Relaxed surfaces of CaP (P-62m)

Miller indices refer to the conventional cell with roughly a = 7.7 Å, c = 5.7 Å. A slab's termination, or an adsorbate's site, needn't be the most stable one. Unless it was free, the lattice is the bulk crystal's, which may come from another functional.

A (10-10) slab (12 Ca and 12 P atoms), relaxed in r2SCAN+rVV10:
24
Lattice="5.6034 0 0 0 7.51 0 0 0 26.1735" pbc="T T F"
Ca 2.802 2.15 7.536
P 1.12 0.029 7.582
P 4.483 0.029 7.582
Ca 0 5.093 7.8
P 1.687 3.759 9.681
P 3.916 3.759 9.681
Ca 2.802 6.484 9.744
Ca 0 1.393 9.8
Ca 0 4.915 11.786
P 1.145 0 12.031
P 4.458 0 12.031
Ca 2.802 2.424 12.102
P 1.145 3.755 14.142
P 4.458 3.755 14.142
Ca 2.802 6.179 14.072
Ca 0 1.16 14.387
Ca 2.802 2.729 16.43
Ca 0 5.148 16.374
P 1.687 0.004 16.492
P 3.916 0.004 16.492
Ca 0 1.338 18.373
P 1.12 3.784 18.592
P 4.483 3.784 18.592
Ca 2.802 5.905 18.637

A (10-10) slab (18 Ca and 18 P atoms), relaxed in r2SCAN+rVV10 with the first 14 atoms held:
36
Lattice="5.6034 0 0 0 7.51 0 0 0 32.6773" pbc="T T F"
Ca 2.802 2.413 12.16
Ca 2.802 6.168 14.014
P 1.139 3.755 14.171
P 4.465 3.755 14.171
Ca 0 1.158 14.333
P 1.692 0 16.339
P 3.912 0 16.339
Ca 2.802 2.684 16.339
Ca 0 5.195 16.339
Ca 0 1.158 18.344
P 1.139 3.755 18.507
P 4.465 3.755 18.507
Ca 2.802 6.168 18.663
Ca 2.802 2.413 20.518
Ca 2.802 2.15 7.539
P 1.12 0.025 7.561
P 4.483 0.025 7.561
Ca 0 5.09 7.812
P 1.689 3.752 9.701
P 3.915 3.752 9.701
Ca 2.802 6.481 9.723
Ca 0 1.393 9.779
Ca 0 4.907 11.788
P 1.144 7.504 11.991
P 4.459 7.504 11.991
P 1.144 7.504 20.686
P 4.459 7.504 20.686
Ca 0 4.907 20.889
Ca 0 1.393 22.898
P 1.689 3.752 22.976
P 3.915 3.752 22.976
Ca 2.802 6.481 22.954
Ca 0 5.09 24.865
P 1.12 0.025 25.116
P 4.483 0.025 25.116
Ca 2.802 2.15 25.138
